Relaxed structures: Fm-3m BaSe(100) on P21/c Ag2SiS3(001)

2 cells of BaSe(100) on 1 of Ag2SiS3(001), with [010] along [100]; the film is strained by +0.0% and −0.3% in the plane and +0.3% along its normal. The learned potential PET-MAD placed the film on the substrate, for up to three pairs of terminations. DFT then relaxed up to 6 Å on each side of the interface, with the rest of the substrate held and the rest of the film rigid, and the same atoms of each slab alone.

The interface (16 Ag, 12 Ba, 24 S, 12 Se and 8 Si atoms), relaxed in r2SCAN+rVV10:
72
Lattice="6.5875 0 0 0 6.6115 0 0 0 53.76" pbc="T T F"
Ag 1.052 6.537 6.582
S 6.018 1.668 6.659
S 2.569 4.672 6.802
Ag 0.326 3.821 7.59
S 3.085 1.165 8.364
Si 5.247 1.034 8.499
Si 3.2 5.605 8.569
S 5.347 5.491 8.812
Ag 1.731 2.574 9.954
S 5.893 2.005 10.248
S 2.252 4.991 10.343
Ag 4.195 3.529 11.441
Ag 0.806 0.223 11.472
S 2.739 1.676 12.568
S 5.68 5.317 12.62
Ag 3.27 5.88 13.1
S 6.185 2.176 14.06
Si 1.756 2.28 14.32
Si 6.295 4.332 14.357
S 1.866 4.436 14.617
Ag 4.781 0.731 15.577
S 2.371 1.294 16.057
S 5.312 4.935 16.109
Ag 3.855 3.083 17.236
Ag 0.658 6.388 17.205
S 5.789 1.629 18.333
S 2.142 4.6 18.384
Ag 6.32 4.037 18.864
S 2.647 1.13 19.825
Si 4.806 1.026 20.084
Si 2.757 5.585 20.122
S 4.916 5.482 20.381
Ag 1.243 2.574 21.341
S 5.421 2.011 21.821
S 1.774 4.982 21.873
Ag 0.318 0.223 23.001
Ag 3.708 3.529 22.97
S 2.21 1.734 24.076
S 5.26 5.234 24.128
Ag 2.903 5.981 24.51
S 5.812 2.224 25.907
Si 1.403 2.384 25.901
Si 5.862 4.412 25.957
S 1.461 4.572 26.075
S 2.289 1.497 27.564
S 4.941 5.213 27.639
Ag 4.919 1.246 28.11
Ag 2.809 4.004 28.345
Ba 2.081 1.228 30.645
Ba 5.468 4.557 30.647
Se 5.376 1.282 30.689
Se 2.148 4.54 30.789
Se 2.104 1.243 33.97
Ba 5.401 1.254 33.983
Ba 2.133 4.548 34.013
Se 5.428 4.563 33.974
Ba 2.119 1.251 37.287
Se 5.413 1.251 37.287
Se 2.119 4.557 37.287
Ba 5.413 4.557 37.287
Se 2.119 1.251 40.602
Ba 5.413 1.251 40.602
Ba 2.119 4.557 40.602
Se 5.413 4.557 40.602
Ba 2.122 1.255 43.923
Se 5.415 1.254 43.917
Se 2.121 4.559 43.917
Ba 5.416 4.56 43.923
Se 2.122 1.254 47.176
Ba 5.415 1.253 47.154
Ba 2.121 4.559 47.154
Se 5.416 4.559 47.176

The strained slab of Fm-3m BaSe(100) alone (12 Ba and 12 Se atoms), relaxed in r2SCAN+rVV10:
24
Lattice="6.5875 0 0 0 6.6115 0 0 0 30.24" pbc="T T F"
Ba 2.122 1.258 6.91
Se 5.417 1.26 6.889
Se 2.123 4.566 6.886
Ba 5.416 4.563 6.91
Se 2.121 1.26 10.149
Ba 5.414 1.26 10.143
Ba 2.12 4.566 10.143
Se 5.414 4.565 10.149
Ba 2.12 1.257 13.465
Se 5.413 1.257 13.465
Se 2.12 4.563 13.465
Ba 5.413 4.563 13.465
Se 2.12 1.257 16.78
Ba 5.413 1.257 16.78
Ba 2.12 4.563 16.78
Se 5.413 4.563 16.78
Ba 2.123 1.261 20.101
Se 5.415 1.26 20.095
Se 2.122 4.566 20.095
Ba 5.417 4.567 20.101
Ba 5.416 1.259 23.332
Ba 2.122 4.565 23.332
Se 2.123 1.26 23.354
Se 5.417 4.565 23.354

The interface (16 Ag, 12 Ba, 24 S, 12 Se and 8 Si atoms), relaxed in r2SCAN+rVV10:
72
Lattice="6.5875 0 0 0 6.6115 0 0 0 53.76" pbc="T T F"
Ag 4.303 3.221 6.577
S 6.163 1.689 6.737
S 2.569 4.848 6.712
Ag 0.416 3.919 7.579
S 3.099 1.187 8.369
Si 5.276 1.073 8.535
Si 3.235 5.642 8.531
S 5.388 5.536 8.805
Ag 1.721 2.577 9.953
S 5.896 2.011 10.307
S 2.267 4.996 10.286
Ag 4.195 3.529 11.444
Ag 0.806 0.223 11.475
S 2.739 1.676 12.572
S 5.68 5.317 12.623
Ag 3.27 5.88 13.103
S 6.185 2.176 14.064
Si 1.756 2.28 14.323
Si 6.295 4.332 14.361
S 1.866 4.436 14.62
Ag 4.781 0.731 15.581
S 2.371 1.294 16.06
S 5.312 4.935 16.112
Ag 3.855 3.083 17.24
Ag 0.658 6.388 17.209
S 5.789 1.629 18.336
S 2.142 4.6 18.388
Ag 6.32 4.037 18.868
S 2.647 1.13 19.828
Si 4.806 1.026 20.087
Si 2.757 5.585 20.125
S 4.916 5.482 20.384
Ag 1.243 2.574 21.345
S 5.421 2.011 21.825
S 1.774 4.982 21.877
Ag 0.318 0.223 23.004
Ag 3.708 3.529 22.973
S 2.188 1.716 24.128
S 5.271 5.247 24.091
Ag 2.912 5.968 24.528
S 5.741 2.283 25.916
Si 5.9 4.465 25.922
Si 1.337 2.333 25.95
S 1.504 4.515 26.087
S 2.144 1.395 27.62
S 5.019 5.342 27.593
Ag 4.788 1.361 28.118
Ag 0.931 5.888 28.351
Ba 1.488 1.933 30.641
Se 4.809 1.838 30.695
Ba 4.756 5.143 30.662
Se 1.469 5.212 30.793
Se 1.488 1.889 33.975
Ba 4.778 1.861 33.988
Ba 1.472 5.194 34.017
Se 4.767 5.164 33.982
Ba 1.48 1.873 37.292
Se 4.774 1.873 37.292
Se 1.48 5.179 37.292
Ba 4.774 5.179 37.292
Se 1.48 1.873 40.607
Ba 4.774 1.873 40.607
Ba 1.48 5.179 40.607
Se 4.774 5.179 40.607
Ba 1.484 1.877 43.928
Se 4.776 1.876 43.922
Se 1.482 5.181 43.922
Ba 4.777 5.182 43.928
Se 1.484 1.875 47.182
Ba 4.776 1.875 47.159
Ba 1.483 5.181 47.159
Se 4.778 5.181 47.182
